Relaxed structures from a DFT study of interstitial H in amorphous In-Ga-Zn oxide (In:Ga:Zn = 3:1:2)

They can include metastable forms and reference structures, such as a clean host or a free molecule. Learned potentials proposed many of the starting structures, and made any amorphous part.

A periodic cell (Ga12HIn36O96Zn24, charge +1), relaxed in r2SCAN:
169
Lattice="12.8635 0 0 0 12.8635 0 0 0 12.8635" pbc="T T T"
Ga 12.034 9.964 0.131
Zn 3.176 5.801 0.206
In 3.611 12.322 0.199
O 6.453 1.447 0.292
In 12.765 4.546 0.269
O 12.059 8.018 0.345
Zn 4.146 8.751 0.255
O 6.083 8.863 0.26
In 9.873 7.865 0.442
O 10.166 9.879 0.43
O 10.896 3.256 0.45
O 1.346 3.157 0.571
O 1.282 6.308 0.628
O 4.396 4.12 0.753
O 3.003 10.313 0.755
O 3.469 1.381 0.935
In 6.713 10.749 1.137
Zn 8.302 1.349 1.226
In 9.623 4.767 1.22
O 7.972 3.408 1.31
O 4.249 7.08 1.303
In 6.404 6.926 1.375
O 8.396 11.987 1.42
O 0.111 0.607 1.557
O 5.144 12.006 1.626
Zn 11.566 1.987 1.716
O 8.499 6.808 1.679
O 0.109 10.456 1.669
Zn 1.785 1.852 1.893
O 11.69 5.348 1.933
In 5.407 1.136 2.099
In 12.789 7.198 2.156
Ga 1.839 10.105 2.165
O 9.953 1.087 2.624
Ga 4.445 4.28 2.56
O 10.705 7.9 2.809
O 6.757 9.521 2.831
O 1.764 8.429 2.94
O 6.043 5.316 2.97
Ga 9.271 12.199 2.975
O 3 5.135 3.223
In 3.424 7.169 3.241
H 5.989 8.985 3.151
In 12.688 12.073 3.168
O 7.244 1.483 3.328
In 7.425 3.603 3.341
O 9.322 4.795 3.333
O 4.923 2.72 3.381
O 12.15 2.778 3.431
O 1.841 11.49 3.424
Ga 9.375 6.761 3.538
O 10.802 11.363 3.504
O 2.138 1.976 3.738
Zn 10.885 9.432 3.975
In 11.623 4.791 4.056
O 0.269 6.449 4.083
O 5.137 7.843 4.115
O 8.063 11.855 4.336
O 7.976 7.502 4.444
Zn 7.541 9.959 4.5
In 10.668 1.664 4.553
Zn 3.751 1.88 4.739
Zn 1.768 5.239 4.687
Ga 0.732 2.199 4.828
O 12.514 0.562 4.915
In 6.429 6.219 4.986
Zn 7.499 0.683 5.102
O 12.488 9.584 5.115
Ga 2.648 11.5 5.074
O 4.031 12.732 5.07
O 10.394 6.213 5.197
In 1.107 8.174 5.227
O 9.403 9.727 5.252
O 0.506 4.038 5.396
O 7.157 4.142 5.352
O 2.747 6.815 5.433
O 2.849 9.684 5.548
O 10.695 3.448 5.658
O 9.373 0.797 5.882
Zn 9.493 11.611 5.871
In 4.579 8.576 6.037
O 6.532 9.397 6.137
In 8.638 8.216 6.449
O 4.33 2.447 6.53
In 9.262 4.691 6.546
O 1.37 1.825 6.624
O 5.294 6.621 6.739
Zn 11.389 6.842 6.716
O 1.741 11.816 6.669
O 7.971 6.256 6.793
O 6.629 0.858 6.925
Zn 11.804 9.802 6.911
In 4.569 0.161 7.043
In 6.311 3.083 6.967
O 0.357 7.262 7.038
In 0.062 0.111 7.147
In 12.322 3.686 7.188
Zn 3.377 6.224 7.234
O 11.165 11.639 7.198
O 10.474 8.429 7.535
Zn 9.831 1.72 7.647
O 8.367 11.386 7.583
O 8.446 3.091 7.725
O 11.745 1.76 7.836
O 11.037 5.216 7.808
O 4.521 11.025 7.79
O 3.41 8.311 7.914
In 2.418 10.242 7.883
In 2.661 2.738 8.045
In 6.632 10.155 8.085
O 3.227 4.755 8.434
In 6.738 6.419 8.437
O 0.363 9.735 8.442
Ga 7.523 0.221 8.547
O 7.763 8.45 8.5
Ga 9.927 11.637 8.609
O 6.208 4.295 8.675
O 3.663 0.916 8.754
O 0.784 3.691 8.778
Ga 0.248 7.896 8.759
O 9.324 0.455 9.09
O 6.455 11.801 9.337
O 0.295 12.667 9.323
O 8.969 6.15 9.522
Zn 7.677 3.254 9.56
In 9.691 8.354 9.583
O 1.601 7.129 9.76
O 6.868 1.437 9.852
In 12.738 2.041 9.854
Zn 1.605 5.095 9.899
O 11.664 7.481 9.9
O 2.824 10.956 9.899
Ga 4.711 11.249 9.879
O 10.91 3.308 9.99
Zn 4.585 4.726 9.984
In 10.989 5.393 10.003
O 5.357 6.556 9.972
In 3.821 7.932 9.951
O 10.355 10.476 9.95
Zn 12.411 10.9 10.044
Zn 2.144 0.066 10.091
O 5.375 9.495 10.102
Zn 4.925 1.417 10.154
O 2.019 2.022 10.477
O 4.891 3.07 11.105
O 12.79 5.328 11.197
O 8.194 3.712 11.336
O 2.964 4.994 11.315
Zn 6.913 9.287 11.329
O 4.73 12.543 11.275
In 8.126 5.987 11.381
O 8.542 8.186 11.445
O 0.256 9.598 11.43
Zn 6.936 0.239 11.588
In 10.034 2.371 11.565
Zn 2.056 10.256 11.626
O 12.072 1.476 11.709
In 0.636 7.394 11.697
O 2.872 8.387 11.727
O 7.43 11.15 11.953
O 1.702 12.307 12.065
O 8.966 0.759 12.221
In 3.009 2.969 12.166
O 11.661 11.684 12.209
O 10.021 5.916 12.335
In 9.503 11.579 12.314
Ga 0.047 0.123 12.58
In 6.371 3.535 12.624
O 6.546 5.661 12.595

A periodic cell (Ga12HIn36O96Zn24, charge +1), relaxed in HSE06:
169
Lattice="12.8635 0 0 0 12.8635 0 0 0 12.8635" pbc="T T T"
Ga 12.015 9.962 0.143
Zn 3.146 5.806 0.194
In 3.598 12.32 0.183
O 6.461 1.479 0.279
In 12.765 4.551 0.27
Zn 4.154 8.763 0.266
O 6.099 8.873 0.296
O 12.033 8.022 0.355
O 10.905 3.258 0.457
In 9.845 7.872 0.475
O 10.147 9.872 0.451
O 1.365 3.203 0.588
O 1.252 6.332 0.597
O 4.412 4.126 0.738
O 3.017 10.321 0.782
O 3.458 1.377 0.905
In 9.637 4.76 1.239
In 6.699 10.762 1.167
Zn 8.296 1.38 1.25
O 7.969 3.437 1.307
In 6.391 6.891 1.332
O 4.251 7.074 1.29
O 8.383 11.994 1.462
O 0.106 0.607 1.555
O 5.146 12.045 1.589
Zn 11.564 1.988 1.73
O 8.458 6.841 1.703
O 0.113 10.457 1.666
Zn 1.785 1.858 1.878
O 11.703 5.332 1.945
In 5.4 1.163 2.052
In 12.774 7.189 2.147
Ga 1.836 10.103 2.17
Ga 4.444 4.283 2.54
O 9.958 1.088 2.65
O 10.69 7.885 2.818
O 1.774 8.424 2.934
O 6.697 9.618 2.899
O 6.036 5.313 2.957
Ga 9.281 12.206 3.002
O 3.012 5.152 3.208
In 3.43 7.176 3.227
H 5.984 9.002 3.171
In 12.685 12.076 3.157
O 7.235 1.517 3.317
O 4.895 2.709 3.34
In 7.421 3.623 3.331
O 9.312 4.804 3.327
O 12.143 2.785 3.441
O 1.818 11.473 3.444
Ga 9.359 6.758 3.543
O 10.811 11.355 3.495
O 2.13 1.972 3.727
Zn 10.869 9.425 3.99
In 11.628 4.793 4.064
O 0.265 6.454 4.067
O 5.131 7.834 4.112
O 8.08 11.878 4.361
O 7.971 7.483 4.475
In 10.677 1.668 4.566
Zn 7.508 10 4.559
Zn 3.754 1.863 4.714
Zn 1.764 5.248 4.658
Ga 0.725 2.199 4.806
O 12.51 0.564 4.901
In 6.419 6.215 4.969
Zn 7.513 0.71 5.095
O 12.474 9.534 5.128
Ga 2.635 11.498 5.085
O 4.011 12.729 5.099
O 10.399 6.193 5.196
In 1.11 8.165 5.22
O 7.123 4.151 5.333
O 9.378 9.718 5.265
O 0.512 4.04 5.388
O 2.745 6.82 5.421
O 2.853 9.687 5.56
O 10.704 3.446 5.659
O 9.38 0.808 5.88
Zn 9.492 11.611 5.885
In 4.571 8.572 6.022
O 6.494 9.406 6.172
O 4.344 2.462 6.497
In 8.643 8.194 6.455
O 1.348 1.836 6.607
In 9.291 4.69 6.564
O 5.296 6.624 6.714
Zn 11.411 6.827 6.708
O 1.713 11.802 6.668
O 7.989 6.233 6.817
O 6.625 0.874 6.93
Zn 11.805 9.791 6.922
In 6.316 3.098 6.953
O 0.38 7.247 7.03
In 0.058 0.11 7.148
In 4.576 0.18 7.051
In 12.357 3.649 7.18
Zn 3.377 6.241 7.229
O 11.166 11.633 7.191
O 10.478 8.395 7.523
O 8.36 11.376 7.586
Zn 9.834 1.716 7.65
O 8.451 3.098 7.711
O 11.753 1.752 7.842
O 11.085 5.183 7.79
O 4.518 11.068 7.819
O 3.421 8.329 7.918
In 2.433 10.257 7.883
In 2.674 2.754 7.974
In 6.643 10.14 8.111
O 3.224 4.748 8.404
In 6.705 6.419 8.403
O 0.393 9.713 8.428
Ga 7.516 0.212 8.545
O 7.772 8.426 8.488
Ga 9.922 11.625 8.601
O 3.654 0.977 8.728
O 6.215 4.296 8.655
Ga 0.282 7.88 8.744
O 0.809 3.652 8.781
O 9.315 0.439 9.074
O 6.474 11.787 9.348
O 0.296 12.657 9.316
O 9.052 6.148 9.545
Zn 7.667 3.242 9.551
In 9.712 8.329 9.574
O 1.605 7.122 9.78
O 6.863 1.426 9.852
In 12.756 2.021 9.867
Zn 1.609 5.084 9.9
O 5.327 6.557 9.919
O 11.697 7.465 9.881
In 3.833 7.958 9.947
O 10.399 10.429 9.878
O 2.825 10.953 9.896
Ga 4.715 11.248 9.872
O 10.936 3.292 10.005
Zn 4.57 4.725 9.972
In 11.027 5.367 9.953
Zn 12.418 10.858 10.004
Zn 2.137 0.053 10.107
O 5.401 9.502 10.1
Zn 4.915 1.422 10.155
O 2 1.977 10.552
O 4.893 3.079 11.1
O 12.77 5.319 11.2
O 8.211 3.711 11.32
O 2.956 4.973 11.313
O 4.704 12.544 11.258
In 8.183 5.976 11.378
O 8.556 8.178 11.432
Zn 6.934 9.301 11.363
O 0.238 9.593 11.442
Zn 6.954 0.252 11.591
In 10.054 2.376 11.579
Zn 2.047 10.238 11.625
O 12.066 1.453 11.706
In 0.565 7.39 11.675
O 2.909 8.414 11.712
O 7.441 11.168 11.996
O 1.682 12.269 12.085
In 3.01 2.968 12.166
O 8.982 0.781 12.258
O 11.622 11.683 12.257
O 10.011 5.932 12.409
In 9.488 11.61 12.424
O 6.569 5.666 12.544
Ga 0.033 0.103 12.582
In 6.38 3.551 12.599

A periodic cell (Ga12HIn36O96Zn24, charge +1), relaxed in r2SCAN:
169
Lattice="12.8635 0 0 0 12.8635 0 0 0 12.8635" pbc="T T T"
In 9.892 7.783 0.011
Ga 12.001 9.95 0.137
Zn 3.125 5.854 0.178
O 10.115 9.799 0.218
In 3.686 12.252 0.175
O 6.46 1.426 0.283
O 12.021 7.986 0.327
Zn 4.175 8.799 0.267
O 6.119 8.827 0.298
In 12.799 4.578 0.427
O 10.928 3.335 0.506
O 1.413 3.219 0.73
O 1.258 6.342 0.741
O 4.459 4.155 0.763
O 2.991 10.307 0.79
O 3.504 1.277 1.002
Zn 8.329 1.334 1.173
In 6.354 6.837 1.24
O 4.218 7.077 1.233
In 6.928 10.64 1.177
O 7.965 3.446 1.265
In 9.628 4.789 1.396
O 8.497 12.054 1.356
O 8.546 6.821 1.468
O 0.113 0.615 1.584
O 5.279 11.876 1.566
Zn 11.59 2.017 1.742
O 0.025 10.464 1.703
Zn 1.802 1.769 1.927
O 11.585 5.464 2.021
In 5.462 1.017 2.1
In 12.671 7.309 2.214
Ga 1.778 10.155 2.168
O 9.956 1.105 2.535
Ga 4.467 4.283 2.575
O 7.742 9.416 2.643
O 6.09 5.308 2.822
O 10.692 8.164 2.844
Ga 8.872 7.978 2.929
O 1.75 8.477 2.946
Ga 9.248 12.247 2.98
O 3.025 5.157 3.225
In 3.431 7.203 3.175
O 7.237 1.392 3.306
O 4.91 2.665 3.286
In 7.384 3.509 3.328
In 12.633 12.16 3.253
O 12.096 2.921 3.447
O 1.798 11.544 3.422
O 9.479 4.038 3.477
O 10.753 11.452 3.652
O 2.081 2.033 3.766
O 5.175 7.785 4.044
O 0.161 6.584 4.143
Zn 10.969 9.549 4.118
In 11.44 4.957 4.201
O 8.017 11.816 4.3
In 10.331 2.106 4.391
O 8.047 7.306 4.392
Zn 7.449 9.929 4.496
Zn 1.705 5.323 4.605
Zn 3.744 1.881 4.651
Ga 0.585 2.318 4.726
O 12.454 0.664 4.896
In 6.396 6.164 4.904
O 4.032 12.762 5.045
Zn 7.423 0.597 5.119
Ga 2.632 11.56 5.058
O 6.709 4.083 5.19
In 1.14 8.279 5.205
O 12.573 9.738 5.184
O 9.356 9.634 5.277
O 0.449 4.181 5.395
O 2.738 6.897 5.356
O 10.427 6.195 5.619
O 2.82 9.762 5.574
O 9.33 0.862 5.712
Zn 9.552 11.614 5.735
In 4.522 8.554 5.916
O 10.729 3.457 5.969
O 6.257 9.666 5.963
In 9.004 7.821 6.227
O 4.312 2.425 6.458
O 1.21 2 6.586
O 7.906 6.044 6.732
O 5.219 6.642 6.664
O 1.795 11.942 6.693
Zn 11.772 6.72 6.815
O 6.572 0.852 6.932
In 6.32 3.098 6.922
In 0.018 0.134 7.02
Zn 11.854 9.82 6.981
In 4.487 0.211 7.054
In 9.511 4.79 7.146
O 0.627 7.372 7.125
O 11.166 11.648 7.122
Zn 3.234 6.363 7.231
In 12.504 3.528 7.259
O 8.398 11.446 7.437
Zn 9.778 1.695 7.458
O 10.666 8.335 7.514
O 8.403 3.077 7.743
In 2.713 2.843 7.798
O 11.675 1.663 7.87
O 3.416 8.357 7.913
In 6.772 10.13 7.879
In 2.44 10.289 7.878
O 4.501 11.139 7.872
O 11.488 5.178 8.052
O 7.827 8.363 8.234
In 6.603 6.439 8.276
O 3.099 4.833 8.387
Ga 7.493 0.158 8.52
O 0.391 9.788 8.504
Ga 9.92 11.668 8.522
O 6.123 4.255 8.659
O 3.502 1.049 8.751
Ga 0.284 7.956 8.854
O 9.297 0.475 8.999
O 0.939 3.331 9.048
O 9.131 6.005 9.332
O 6.605 11.602 9.33
O 0.285 12.657 9.331
In 9.709 8.326 9.416
Zn 7.553 3.111 9.534
O 6.758 1.322 9.822
In 12.442 1.817 9.84
O 1.614 7.102 9.816
O 10.351 10.477 9.842
Ga 4.787 11.179 9.838
Zn 1.591 5.05 9.944
O 5.322 6.537 9.893
O 2.846 10.924 9.927
O 10.871 3.298 10.037
Zn 4.56 4.712 9.981
O 11.685 7.524 9.987
In 3.797 7.934 9.958
Zn 12.379 10.886 10.078
Zn 2.128 12.828 10.078
Zn 4.821 1.409 10.161
In 11.108 5.389 10.171
O 5.335 9.429 10.185
H 1.934 2.477 10.264
O 2.115 1.806 10.945
O 4.89 3.057 11.119
In 8.115 5.846 11.152
O 8.492 8.07 11.204
O 4.766 12.506 11.22
O 8.142 3.646 11.26
O 2.97 4.945 11.342
O 0.017 5.318 11.314
Zn 6.914 9.28 11.312
O 0.26 9.584 11.466
Zn 6.899 0.186 11.587
Zn 2.058 10.24 11.641
In 9.995 2.468 11.665
O 12.057 1.474 11.804
In 0.694 7.402 11.767
O 2.865 8.358 11.771
O 7.465 11.103 11.958
O 8.945 0.78 12.125
O 1.713 12.249 12.109
O 9.99 5.78 12.202
O 11.673 11.676 12.192
In 9.522 11.619 12.254
In 3.134 2.998 12.402
O 6.556 5.644 12.432
Ga 0.073 0.101 12.617
In 6.391 3.519 12.616

A periodic cell (Ga12HIn36O96Zn24, charge +1), relaxed in HSE06:
169
Lattice="12.8635 0 0 0 12.8635 0 0 0 12.8635" pbc="T T T"
In 9.881 7.794 0.028
Ga 11.996 9.957 0.144
Zn 3.102 5.875 0.176
O 10.114 9.8 0.228
In 3.683 12.259 0.171
O 6.47 1.452 0.286
O 12.008 7.992 0.328
Zn 4.172 8.801 0.272
O 6.122 8.833 0.315
In 12.799 4.579 0.411
O 10.935 3.335 0.508
O 1.424 3.244 0.716
O 1.23 6.354 0.716
O 4.48 4.148 0.759
O 3.001 10.32 0.8
O 3.506 1.279 0.987
Zn 8.325 1.359 1.2
In 6.346 6.826 1.214
O 4.221 7.076 1.238
In 6.911 10.646 1.195
O 7.962 3.482 1.27
In 9.637 4.794 1.395
O 8.481 12.054 1.39
O 8.527 6.835 1.47
O 0.116 0.622 1.579
O 5.284 11.906 1.555
O 0.04 10.462 1.7
Zn 11.587 2.015 1.752
Zn 1.809 1.792 1.917
O 11.591 5.447 2.019
In 5.459 1.045 2.078
In 12.655 7.298 2.201
Ga 1.785 10.146 2.173
O 9.952 1.107 2.545
Ga 4.47 4.286 2.566
O 7.723 9.429 2.657
O 6.084 5.318 2.821
O 10.669 8.155 2.833
Ga 8.847 7.987 2.932
O 1.765 8.468 2.943
Ga 9.262 12.25 2.995
O 3.034 5.168 3.212
In 3.436 7.204 3.18
In 12.647 12.166 3.239
O 7.227 1.427 3.302
O 4.891 2.663 3.275
In 7.38 3.536 3.325
O 1.79 11.521 3.438
O 12.079 2.913 3.461
O 9.475 4.042 3.474
O 10.775 11.45 3.63
O 2.074 2.061 3.759
O 0.163 6.575 4.114
O 5.155 7.785 4.068
Zn 10.969 9.544 4.105
In 11.454 4.954 4.195
O 8.034 11.826 4.31
In 10.303 2.136 4.378
O 8.036 7.305 4.4
Zn 7.445 9.942 4.513
Zn 1.701 5.314 4.586
Zn 3.733 1.878 4.652
Ga 0.579 2.309 4.725
O 12.494 0.642 4.889
In 6.386 6.177 4.901
Zn 7.436 0.611 5.112
Ga 2.614 11.546 5.077
O 3.997 12.762 5.077
O 6.707 4.103 5.187
In 1.143 8.252 5.208
O 12.561 9.674 5.191
O 9.352 9.619 5.27
O 0.44 4.174 5.391
O 2.73 6.877 5.36
O 10.434 6.173 5.603
O 2.817 9.749 5.584
O 9.341 0.873 5.69
Zn 9.56 11.606 5.734
In 4.518 8.561 5.928
O 10.729 3.443 5.967
O 6.236 9.682 5.977
In 9.02 7.804 6.214
O 4.315 2.434 6.459
O 1.206 2.006 6.588
O 5.232 6.656 6.661
O 1.754 11.906 6.695
O 7.928 6.049 6.752
Zn 11.755 6.702 6.835
O 6.573 0.864 6.933
In 6.313 3.114 6.914
In 0.012 0.132 7.009
Zn 11.857 9.803 6.986
In 4.502 0.218 7.059
In 9.511 4.771 7.11
O 0.617 7.348 7.12
O 11.171 11.639 7.111
Zn 3.249 6.357 7.237
In 12.506 3.515 7.252
Zn 9.776 1.692 7.445
O 8.401 11.444 7.427
O 10.653 8.312 7.506
O 8.4 3.079 7.728
In 2.711 2.828 7.799
O 11.678 1.658 7.861
O 3.415 8.364 7.926
In 6.802 10.125 7.872
In 2.445 10.292 7.886
O 4.48 11.16 7.881
O 11.467 5.142 8.042
O 7.825 8.358 8.241
In 6.604 6.444 8.269
O 3.094 4.811 8.379
Ga 7.489 0.157 8.52
O 0.409 9.765 8.494
Ga 9.921 11.658 8.508
O 6.137 4.263 8.642
O 3.518 1.06 8.736
Ga 0.305 7.938 8.843
O 9.293 0.461 8.978
O 0.935 3.309 9.052
O 6.602 11.589 9.307
O 0.279 12.659 9.333
O 9.154 6.019 9.368
In 9.716 8.307 9.412
Zn 7.549 3.108 9.53
O 6.763 1.31 9.829
In 12.426 1.809 9.825
O 1.615 7.097 9.83
O 10.382 10.44 9.778
Ga 4.786 11.177 9.834
O 5.3 6.545 9.854
O 2.842 10.922 9.93
Zn 4.56 4.717 9.971
Zn 1.596 5.039 9.953
O 11.699 7.506 9.963
In 3.805 7.953 9.964
Zn 12.38 10.859 10.048
O 10.872 3.292 10.052
Zn 2.118 12.822 10.089
Zn 4.818 1.411 10.172
In 11.11 5.379 10.154
O 5.331 9.44 10.217
H 1.927 2.459 10.276
O 2.171 1.803 10.945
O 4.907 3.071 11.116
In 8.15 5.845 11.172
O 8.511 8.076 11.209
O 4.761 12.501 11.22
O 8.153 3.65 11.256
O 12.861 5.319 11.31
Zn 6.926 9.293 11.332
O 2.969 4.94 11.351
O 0.248 9.589 11.473
Zn 6.907 0.196 11.601
Zn 2.053 10.233 11.644
In 10.006 2.474 11.676
O 12.075 1.473 11.786
In 0.659 7.404 11.751
O 2.869 8.359 11.768
O 7.479 11.12 11.986
O 1.709 12.244 12.118
O 8.969 0.798 12.167
O 9.994 5.791 12.237
O 11.649 11.687 12.234
In 9.516 11.644 12.348
In 3.15 3.013 12.399
O 6.568 5.652 12.41
Ga 0.07 0.099 12.613
In 6.403 3.533 12.605

A periodic cell (Ga12HIn36O96Zn24, charge +1), relaxed in r2SCAN:
169
Lattice="12.8635 0 0 0 12.8635 0 0 0 12.8635" pbc="T T T"
In 9.877 7.772 0.017
Zn 3.12 5.868 0.201
Ga 11.975 9.931 0.164
In 3.681 12.256 0.202
O 6.45 1.429 0.291
O 12.012 7.98 0.338
Zn 4.165 8.806 0.279
O 6.11 8.828 0.317
O 10.085 9.781 0.256
In 12.783 4.586 0.433
O 10.92 3.329 0.509
O 1.391 3.202 0.686
O 4.439 4.156 0.763
O 1.255 6.346 0.763
O 2.979 10.313 0.805
O 3.496 1.298 0.988
Zn 8.326 1.346 1.182
O 4.213 7.087 1.249
In 6.911 10.642 1.201
O 7.948 3.448 1.281
In 6.346 6.834 1.252
In 9.619 4.779 1.4
O 8.479 12.059 1.375
O 8.537 6.82 1.482
O 0.079 0.627 1.644
O 5.268 11.886 1.592
O 0.011 10.478 1.714
Zn 11.568 2.037 1.774
Zn 1.804 1.791 1.925
O 11.574 5.464 2.028
In 5.448 1.033 2.112
In 12.663 7.309 2.228
Ga 1.762 10.165 2.182
O 9.937 1.114 2.562
Ga 4.454 4.284 2.577
O 7.74 9.426 2.662
O 6.078 5.308 2.833
Ga 8.867 7.984 2.936
O 10.69 8.165 2.866
O 1.742 8.486 2.959
Ga 9.236 12.254 2.997
O 3.014 5.161 3.233
In 3.422 7.208 3.19
O 7.218 1.401 3.328
O 4.885 2.67 3.302
In 7.381 3.513 3.346
In 12.623 12.167 3.305
O 1.783 11.546 3.446
O 12.088 2.934 3.472
O 9.476 4.037 3.49
O 10.74 11.459 3.674
O 2.065 2.039 3.77
O 5.17 7.792 4.051
Zn 10.96 9.555 4.135
In 11.433 4.959 4.21
O 0.159 6.584 4.155
O 8.013 11.828 4.322
In 10.332 2.1 4.423
O 8.041 7.317 4.401
Zn 7.449 9.94 4.513
Zn 1.7 5.324 4.622
Zn 3.72 1.901 4.677
Ga 0.583 2.328 4.755
O 12.431 0.686 4.932
In 6.394 6.17 4.912
Zn 7.43 0.613 5.139
Ga 2.616 11.569 5.083
O 4.012 12.774 5.057
O 6.703 4.09 5.206
In 1.132 8.282 5.215
O 12.569 9.749 5.196
O 9.351 9.645 5.298
O 0.443 4.187 5.42
O 2.736 6.902 5.367
O 10.425 6.196 5.622
O 2.814 9.767 5.593
O 9.333 0.868 5.755
Zn 9.55 11.626 5.758
In 4.524 8.564 5.922
O 10.722 3.449 6
O 6.241 9.699 5.973
In 9.011 7.823 6.232
O 4.304 2.432 6.487
O 1.227 1.999 6.603
O 7.908 6.052 6.737
O 5.231 6.659 6.672
O 1.778 11.94 6.721
Zn 11.767 6.723 6.825
O 6.573 0.861 6.949
In 6.318 3.107 6.94
Zn 11.852 9.831 6.996
In 0.006 0.159 7.059
In 4.498 0.219 7.054
O 0.62 7.381 7.134
O 11.165 11.658 7.149
In 9.502 4.793 7.159
Zn 3.251 6.367 7.235
In 12.49 3.542 7.287
Zn 9.817 1.707 7.507
O 10.667 8.342 7.524
O 8.4 11.456 7.461
In 2.704 2.865 7.846
O 8.41 3.073 7.764
O 3.425 8.357 7.928
In 6.778 10.138 7.888
In 2.436 10.268 7.879
O 4.482 11.158 7.896
O 11.709 1.684 7.961
O 11.459 5.198 8.064
O 7.83 8.372 8.238
In 6.616 6.453 8.288
O 3.15 4.853 8.4
Ga 7.494 0.163 8.534
O 0.389 9.791 8.52
Ga 9.921 11.681 8.55
O 6.143 4.268 8.673
O 3.516 1.057 8.758
Ga 0.276 7.958 8.866
O 9.289 0.483 9.029
O 0.944 3.426 9.008
O 9.118 6.009 9.344
O 6.6 11.604 9.343
O 0.302 12.658 9.343
In 9.706 8.331 9.426
Zn 7.558 3.109 9.55
O 6.752 1.322 9.839
O 1.612 7.113 9.825
Zn 2.185 12.809 9.836
In 12.633 1.892 9.924
O 5.343 6.555 9.912
O 10.352 10.479 9.859
O 2.838 10.925 9.945
Ga 4.79 11.175 9.856
Zn 4.574 4.731 9.97
Zn 1.597 5.059 9.954
O 11.679 7.533 10.001
In 3.793 7.927 9.976
O 10.962 3.311 10.087
Zn 12.382 10.893 10.09
Zn 4.825 1.398 10.192
In 11.109 5.399 10.188
O 5.327 9.428 10.204
O 2.052 1.708 10.978
O 4.872 3.067 11.108
In 8.107 5.835 11.159
O 8.482 8.068 11.21
O 4.753 12.501 11.238
O 8.15 3.634 11.275
O 2.981 4.995 11.345
O 0.022 5.343 11.334
Zn 6.903 9.269 11.331
O 0.253 9.601 11.492
Zn 6.9 0.189 11.604
In 10.026 2.429 11.644
H 1.847 1.051 11.676
Zn 2.042 10.278 11.662
O 12.057 1.433 11.828
In 0.703 7.415 11.783
O 2.855 8.379 11.781
O 7.44 11.101 11.977
O 8.94 0.775 12.144
O 9.982 5.777 12.213
O 11.621 11.647 12.222
O 1.667 12.287 12.207
In 3.107 3.05 12.343
In 9.49 11.601 12.279
O 6.552 5.638 12.445
In 6.381 3.517 12.623
Ga 12.85 0.049 12.712
